Relaxed crystal structures

CaCuSnS2 (P4/nmm), relaxed in r2SCAN:
{"group": "P4/nmm", "origin": 2, "cell": {"a": 3.978, "c": 13.808}, "sites": [["Ca", "2c", 0.25, 0.25, 0.1123], ["Cu", "2c", 0.25, 0.25, 0.747], ["Sn", "2c", 0.25, 0.25, 0.3708], ["S", "2c", 0.25, 0.25, 0.5895], ["S", "2c", 0.25, 0.25, 0.9045]]}

CaCuSnS2 (P4/nmm), relaxed in r2SCAN:
{"group": "P4/nmm", "origin": 2, "cell": {"a": 3.867, "c": 14.654}, "sites": [["Cu", "2a", 0.75, 0.25, 0], ["S", "2c", 0.25, 0.25, 0.093], ["Sn", "2c", 0.25, 0.25, 0.7901], ["Ca", "2c", 0.25, 0.25, 0.3966], ["S", "2c", 0.25, 0.25, 0.5927]]}

CaCuSnS2 (P4/nmm), relaxed in r2SCAN:
{"group": "P4/nmm", "origin": 2, "cell": {"a": 3.92, "c": 13.917}, "sites": [["Cu", "2c", 0.25, 0.25, 0.0256], ["S", "2c", 0.25, 0.25, 0.1908], ["Sn", "2c", 0.25, 0.25, 0.8411], ["Ca", "2c", 0.25, 0.25, 0.3993], ["S", "2c", 0.25, 0.25, 0.6053]]}

CaCuSnS2 (R-3m), relaxed in r2SCAN:
{"group": "R-3m", "cell": {"a": 4.174, "c": 45.981}, "sites": [["Sn", "3a", 0, 0, 0], ["Sn", "3b", 0, 0, 0.5], ["Cu", "6c", 0, 0, 0.3502], ["S", "6c", 0, 0, 0.397], ["Ca", "6c", 0, 0, 0.2395], ["S", "6c", 0, 0, 0.1303]]}

CaCuSnS2 (P21/m), relaxed in r2SCAN:
{"group": "P2_1/m", "cell": {"a": 4.118, "b": 4.049, "c": 103.631, "beta": 89.39}, "sites": [["Cu", "2e", 0.0484, 0.25, 0.0065], ["Cu", "2e", 0.448, 0.75, 0.0065], ["Cu", "2e", 0.5454, 0.25, 0.0194], ["Cu", "2e", 0.9453, 0.75, 0.0197], ["Cu", "2e", 0.0441, 0.25, 0.0327], ["Cu", "2e", 0.4409, 0.75, 0.0327], ["Cu", "2e", 0.5418, 0.25, 0.0446], ["Cu", "2e", 0.9475, 0.75, 0.0466], ["Sn", "2e", 0.5521, 0.25, 0.069], ["S", "2e", 0.983, 0.75, 0.0711], ["S", "2e", 0.473, 0.25, 0.0942], ["Sn", "2e", 0.0518, 0.75, 0.0972], ["Sn", "2e", 0.856, 0.25, 0.1252], ["S", "2e", 0.4332, 0.75, 0.1287], ["S", "2e", 0.928, 0.25, 0.1502], ["Sn", "2e", 0.3486, 0.75, 0.1538], ["Sn", "2e", 0.5208, 0.25, 0.1818], ["S", "2e", 0.9415, 0.75, 0.1853], ["S", "2e", 0.4344, 0.25, 0.2068], ["Sn", "2e", 1.0141, 0.75, 0.2103], ["Sn", "2e", 0.8012, 0.25, 0.2385], ["S", "2e", 0.3801, 0.75, 0.24], ["S", "2e", 0.87, 0.25, 0.2652], ["Sn", "2e", 0.3274, 0.75, 0.2659], ["Ca", "2e", 0.8079, 0.25, 0.2947], ["S", "2e", 0.3045, 0.75, 0.2951], ["S", "2e", 0.7974, 0.25, 0.3221], ["Ca", "2e", 0.2974, 0.75, 0.3223], ["Ca", "2e", 0.7901, 0.25, 0.3496], ["S", "2e", 0.2901, 0.75, 0.3496], ["S", "2e", 0.7828, 0.25, 0.3769], ["Ca", "2e", 0.2828, 0.75, 0.3769], ["Ca", "2e", 0.7756, 0.25, 0.4043], ["S", "2e", 0.2756, 0.75, 0.4043], ["S", "2e", 0.7683, 0.25, 0.4316], ["Ca", "2e", 0.2683, 0.75, 0.4316], ["Ca", "2e", 0.761, 0.25, 0.459], ["S", "2e", 0.261, 0.75, 0.459], ["S", "2e", 0.7537, 0.25, 0.4863], ["Ca", "2e", 0.2537, 0.75, 0.4863]]}

CaCuSnS2 (Pm), relaxed in r2SCAN:
{"group": "Pm", "cell": {"a": 4.114, "b": 4.042, "c": 104.773, "beta": 91.7}, "sites": [["Cu", "1a", 0.05, 0, 0], ["Cu", "1b", 0.4335, 0.5, 0.0005], ["Cu", "1a", 0.5612, 0, 0.0133], ["Cu", "1b", 0.9484, 0.5, 0.0134], ["Cu", "1a", 0.069, 0, 0.0262], ["Cu", "1b", 0.4634, 0.5, 0.0262], ["Cu", "1a", 0.5774, 0, 0.0392], ["Cu", "1b", 0.9777, 0.5, 0.0393], ["Cu", "1a", 0.0855, 0, 0.0523], ["Cu", "1b", 0.4908, 0.5, 0.0522], ["Cu", "1a", 0.5943, 0, 0.0652], ["Cu", "1b", 1.0055, 0.5, 0.0653], ["Cu", "1a", 0.099, 0, 0.0785], ["Cu", "1b", 0.5224, 0.5, 0.0781], ["Cu", "1a", 0.6022, 0, 0.0923], ["Cu", "1b", 1.0425, 0.5, 0.0924], ["S", "1a", 0.1109, 0, 0.1023], ["Sn", "1a", -0.2769, 0, 0.1311], ["S", "1b", 0.153, 0.5, 0.1349], ["S", "1a", -0.3313, 0, 0.1559], ["Sn", "1b", 0.2482, 0.5, 0.1593], ["Sn", "1a", 0.1006, 0, 0.1869], ["S", "1b", 0.6805, 0.5, 0.1906], ["S", "1a", 0.1975, 0, 0.2117], ["Sn", "1b", 0.6224, 0.5, 0.2152], ["Sn", "1a", -0.1829, 0, 0.2429], ["S", "1b", 0.2421, 0.5, 0.2465], ["S", "1a", -0.2422, 0, 0.2676], ["Sn", "1b", 0.3385, 0.5, 0.2712], ["Sn", "1a", 0.1852, 0, 0.2988], ["S", "1b", 0.7657, 0.5, 0.3024], ["S", "1a", 0.2819, 0, 0.3236], ["Sn", "1b", 0.7066, 0.5, 0.3271], ["Sn", "1a", -0.0979, 0, 0.3548], ["S", "1b", 0.327, 0.5, 0.3584], ["S", "1a", -0.1571, 0, 0.3795], ["Sn", "1b", 0.4237, 0.5, 0.3831], ["Sn", "1a", 0.27, 0, 0.4107], ["S", "1b", 0.8505, 0.5, 0.4143], ["S", "1a", 0.3668, 0, 0.4355], ["Sn", "1b", 0.7915, 0.5, 0.439], ["Sn", "1a", -0.0114, 0, 0.4667], ["S", "1b", 0.4142, 0.5, 0.4701], ["S", "1a", -0.0713, 0, 0.4915], ["Sn", "1b", 0.5099, 0.5, 0.4949], ["Sn", "1a", 0.3148, 0, 0.5229], ["S", "1b", 0.9037, 0.5, 0.5245], ["S", "1a", 0.3894, 0, 0.5499], ["Ca", "1b", 0.8907, 0.5, 0.5504], ["Ca", "1a", 0.4073, 0, 0.5774], ["S", "1b", 0.9075, 0.5, 0.5774], ["S", "1a", 0.428, 0, 0.6044], ["Ca", "1b", 0.9281, 0.5, 0.6045], ["Ca", "1a", 0.4486, 0, 0.6315], ["S", "1b", 0.9486, 0.5, 0.6315], ["S", "1a", 0.4692, 0, 0.6586], ["Ca", "1b", 0.9692, 0.5, 0.6586], ["Ca", "1a", 0.4898, 0, 0.6857], ["S", "1b", 0.9898, 0.5, 0.6856], ["S", "1a", 0.5103, 0, 0.7127], ["Ca", "1b", 1.0104, 0.5, 0.7128], ["Ca", "1a", 0.5309, 0, 0.7398], ["S", "1b", 1.0309, 0.5, 0.7398], ["S", "1a", 0.5514, 0, 0.7669], ["Ca", "1b", 1.0515, 0.5, 0.7669], ["Ca", "1a", 0.572, 0, 0.794], ["S", "1b", 1.072, 0.5, 0.7939], ["S", "1a", 0.5925, 0, 0.821], ["Ca", "1b", 1.0925, 0.5, 0.8211], ["Ca", "1a", 0.613, 0, 0.8481], ["S", "1b", 1.1129, 0.5, 0.8481], ["S", "1a", 0.6334, 0, 0.8752], ["Ca", "1b", 1.1334, 0.5, 0.8752], ["Ca", "1a", 0.6538, 0, 0.9023], ["S", "1b", 1.1538, 0.5, 0.9022], ["S", "1a", 0.6742, 0, 0.9294], ["Ca", "1b", 1.1738, 0.5, 0.9293], ["Ca", "1a", 0.6964, 0, 0.9563], ["S", "1b", 1.1988, 0.5, 0.9562], ["Sn", "1b", 0.9182, 0.5, 0.9847]]}

CaCuSnS2 (Pm), relaxed in r2SCAN:
{"group": "Pm", "cell": {"a": 4.112, "b": 4.044, "c": 103.158, "beta": 88.55}, "sites": [["Sn", "1a", 0.1, 0, 0], ["S", "1b", 0.6725, 0.5, 0.0044], ["S", "1a", 0.1603, 0, 0.0254], ["Sn", "1b", 0.5761, 0.5, 0.0297], ["Sn", "1a", 0.7348, 0, 0.0579], ["S", "1b", 1.1564, 0.5, 0.0614], ["S", "1a", 0.6424, 0, 0.083], ["Sn", "1b", 1.2176, 0.5, 0.0866], ["Sn", "1a", 0.0255, 0, 0.1147], ["S", "1b", 0.6011, 0.5, 0.1184], ["S", "1a", 0.0875, 0, 0.1398], ["Sn", "1b", 0.5074, 0.5, 0.1435], ["Sn", "1a", 0.664, 0, 0.1716], ["S", "1b", 1.0837, 0.5, 0.1752], ["S", "1a", 0.5701, 0, 0.1966], ["Sn", "1b", 1.1458, 0.5, 0.2003], ["Sn", "1a", -0.0463, 0, 0.2284], ["S", "1b", 0.5294, 0.5, 0.232], ["S", "1a", 0.0158, 0, 0.2535], ["Sn", "1b", 0.4355, 0.5, 0.2571], ["Sn", "1a", 0.5921, 0, 0.2852], ["S", "1b", 1.0119, 0.5, 0.2889], ["S", "1a", 0.4981, 0, 0.3103], ["Sn", "1b", 1.0737, 0.5, 0.314], ["Sn", "1a", -0.1203, 0, 0.3421], ["S", "1b", 0.4547, 0.5, 0.3456], ["S", "1a", -0.0573, 0, 0.3672], ["Sn", "1b", 0.3618, 0.5, 0.3707], ["Sn", "1a", 0.5619, 0, 0.3992], ["S", "1b", 0.9728, 0.5, 0.4008], ["S", "1a", 0.4898, 0, 0.4266], ["Ca", "1b", 0.9887, 0.5, 0.427], ["Ca", "1a", 0.4751, 0, 0.4544], ["S", "1b", 0.9749, 0.5, 0.4546], ["S", "1a", 0.4574, 0, 0.4819], ["Ca", "1b", 0.9574, 0.5, 0.482], ["Ca", "1a", 0.4399, 0, 0.5095], ["S", "1b", 0.9399, 0.5, 0.5095], ["S", "1a", 0.4224, 0, 0.537], ["Ca", "1b", 0.9224, 0.5, 0.537], ["Ca", "1a", 0.4049, 0, 0.5645], ["S", "1b", 0.9049, 0.5, 0.5644], ["S", "1a", 0.3875, 0, 0.5919], ["Ca", "1b", 0.8875, 0.5, 0.592], ["Ca", "1a", 0.37, 0, 0.6194], ["S", "1b", 0.87, 0.5, 0.6194], ["S", "1a", 0.3526, 0, 0.6469], ["Ca", "1b", 0.8526, 0.5, 0.6469], ["Ca", "1a", 0.3351, 0, 0.6744], ["S", "1b", 0.8351, 0.5, 0.6744], ["S", "1a", 0.3177, 0, 0.7019], ["Ca", "1b", 0.8177, 0.5, 0.7019], ["Ca", "1a", 0.3002, 0, 0.7294], ["S", "1b", 0.8002, 0.5, 0.7294], ["S", "1a", 0.2828, 0, 0.7569], ["Ca", "1b", 0.7828, 0.5, 0.7569], ["Ca", "1a", 0.2654, 0, 0.7844], ["S", "1b", 0.7653, 0.5, 0.7845], ["S", "1a", 0.2481, 0, 0.8118], ["Ca", "1b", 0.7482, 0.5, 0.812], ["Ca", "1a", 0.2284, 0, 0.8392], ["S", "1b", 0.7257, 0.5, 0.8397], ["Cu", "1b", 0.7957, 0.5, 0.8622], ["S", "1a", 0.1513, 0, 0.8654], ["Cu", "1a", 0.6631, 0, 0.8774], ["Cu", "1b", 0.2654, 0.5, 0.8774], ["Cu", "1a", 0.162, 0, 0.8918], ["Cu", "1b", 0.7469, 0.5, 0.8913], ["Cu", "1a", 0.6546, 0, 0.9047], ["Cu", "1b", 0.2401, 0.5, 0.9047], ["Cu", "1a", 0.1473, 0, 0.918], ["Cu", "1b", 0.7331, 0.5, 0.918], ["Cu", "1a", 0.6405, 0, 0.9312], ["Cu", "1b", 0.2253, 0.5, 0.9312], ["Cu", "1a", 0.1362, 0, 0.9446], ["Cu", "1b", 0.7168, 0.5, 0.9443], ["Cu", "1a", 0.6341, 0, 0.9578], ["Cu", "1b", 0.2042, 0.5, 0.9579], ["Cu", "1a", 0.1384, 0, 0.9725], ["Sn", "1b", 0.6823, 0.5, 0.9745]]}

CaCuSnS2 (Pm), no spin, relaxed in r2SCAN:
{"group": "Pm", "cell": {"a": 4.15, "b": 4.047, "c": 102.726, "beta": 89.87}, "sites": [["Sn", "1a", 0.42, 0, 0], ["S", "1b", 0.9876, 0.5, 0.0026], ["S", "1a", 0.4483, 0, 0.0295], ["Ca", "1b", 0.9489, 0.5, 0.0297], ["Ca", "1a", 0.4487, 0, 0.0573], ["S", "1b", 0.9467, 0.5, 0.0574], ["S", "1a", 0.482, 0, 0.0843], ["Sn", "1b", 0.9202, 0.5, 0.0848], ["Sn", "1a", 0.4212, 0, 0.1155], ["S", "1b", 0.9842, 0.5, 0.1162], ["S", "1a", 0.4454, 0, 0.1431], ["Ca", "1b", 0.9473, 0.5, 0.1431], ["Ca", "1a", 0.4457, 0, 0.1708], ["S", "1b", 0.945, 0.5, 0.1711], ["S", "1a", 0.4878, 0, 0.1973], ["Sn", "1b", 0.8945, 0.5, 0.1989], ["Sn", "1a", 0.2284, 0, 0.2268], ["S", "1b", 0.6347, 0.5, 0.2286], ["S", "1a", 0.1764, 0, 0.2546], ["Ca", "1b", 0.6757, 0.5, 0.2551], ["Ca", "1a", 0.1742, 0, 0.2824], ["S", "1b", 0.6748, 0.5, 0.2829], ["S", "1a", 0.1304, 0, 0.3089], ["Sn", "1b", 0.7237, 0.5, 0.3107], ["Sn", "1a", 0.3886, 0, 0.3385], ["S", "1b", 0.9824, 0.5, 0.3402], ["S", "1a", 0.438, 0, 0.3663], ["Ca", "1b", 0.9386, 0.5, 0.3668], ["Ca", "1a", 0.4371, 0, 0.3941], ["S", "1b", 0.9364, 0.5, 0.3946], ["S", "1a", 0.4781, 0, 0.4206], ["Sn", "1b", 0.8845, 0.5, 0.4223], ["Sn", "1a", 0.2167, 0, 0.4501], ["S", "1b", 0.6228, 0.5, 0.4519], ["S", "1a", 0.1644, 0, 0.4779], ["Ca", "1b", 0.6637, 0.5, 0.4784], ["Ca", "1a", 0.1621, 0, 0.5057], ["S", "1b", 0.6628, 0.5, 0.5063], ["S", "1a", 0.1183, 0, 0.5323], ["Sn", "1b", 0.7117, 0.5, 0.534], ["Sn", "1a", 0.3765, 0, 0.5618], ["S", "1b", 0.9702, 0.5, 0.5636], ["S", "1a", 0.4257, 0, 0.5896], ["Ca", "1b", 0.9264, 0.5, 0.5901], ["Ca", "1a", 0.4249, 0, 0.6174], ["S", "1b", 0.9242, 0.5, 0.6179], ["S", "1a", 0.4658, 0, 0.6439], ["Sn", "1b", 0.8722, 0.5, 0.6457], ["Sn", "1a", 0.2044, 0, 0.6735], ["S", "1b", 0.6105, 0.5, 0.6753], ["S", "1a", 0.152, 0, 0.7013], ["Ca", "1b", 0.6513, 0.5, 0.7018], ["Ca", "1a", 0.1498, 0, 0.7291], ["S", "1b", 0.6504, 0.5, 0.7296], ["S", "1a", 0.106, 0, 0.7556], ["Sn", "1b", 0.6995, 0.5, 0.7574], ["Sn", "1a", 0.365, 0, 0.7851], ["S", "1b", 0.9591, 0.5, 0.787], ["S", "1a", 0.4157, 0, 0.8129], ["Ca", "1b", 0.9161, 0.5, 0.8135], ["Ca", "1a", 0.4141, 0, 0.8405], ["S", "1b", 0.9165, 0.5, 0.8413], ["Cu", "1b", 0.8189, 0.5, 0.8638], ["S", "1a", 0.4776, 0, 0.8669], ["Cu", "1a", 0.9534, 0, 0.8789], ["Cu", "1b", 0.3363, 0.5, 0.8789], ["Cu", "1a", 0.4455, 0, 0.8931], ["Cu", "1b", 0.8451, 0.5, 0.8926], ["Cu", "1a", 0.9447, 0, 0.9059], ["Cu", "1b", 0.341, 0.5, 0.9058], ["Cu", "1a", 0.4442, 0, 0.9191], ["Cu", "1b", 0.8369, 0.5, 0.9191], ["Cu", "1a", 0.9446, 0, 0.9322], ["Cu", "1b", 0.3345, 0.5, 0.9321], ["Cu", "1a", 0.4433, 0, 0.9455], ["Cu", "1b", 0.8315, 0.5, 0.9451], ["Cu", "1a", 0.9394, 0, 0.9586], ["Cu", "1b", 0.3342, 0.5, 0.9585], ["Cu", "1a", 0.426, 0, 0.9726], ["Sn", "1b", 0.8504, 0.5, 0.9754]]}

CaCuSnS2 (P21/m), relaxed in r2SCAN:
{"group": "P2_1/m", "cell": {"a": 5.867, "b": 4.008, "c": 36.036, "beta": 90.61}, "sites": [["Ca", "2e", 0.2167, 0.25, 0.2486], ["Ca", "2e", 0.2445, 0.25, 0.3609], ["Ca", "2e", 0.2482, 0.25, 0.4722], ["Ca", "2e", 0.2553, 0.25, 0.5835], ["Cu", "2e", 0.1596, 0.25, 0.9108], ["Cu", "2e", 0.4989, 0.25, 0.048], ["Cu", "2e", 0.803, 0.25, 0.9574], ["Cu", "2e", 0.9438, 0.25, 0.0511], ["Sn", "2e", 0.2303, 0.25, 0.9892], ["Sn", "2e", 0.2455, 0.25, 0.8134], ["Sn", "2e", 0.2804, 0.25, 0.6978], ["Sn", "2e", 0.3515, 0.25, 0.1405], ["S", "2e", 0.5594, 0.25, 0.9084], ["S", "2e", 0.7136, 0.25, 0.2425], ["S", "2e", 0.7416, 0.25, 0.3609], ["S", "2e", 0.7298, 0.25, 0.6944], ["S", "2e", 0.7482, 0.25, 0.4722], ["S", "2e", 0.7556, 0.25, 0.5835], ["S", "2e", 0.8193, 0.25, 0.8029], ["S", "2e", 0.9392, 0.25, 0.1176]]}
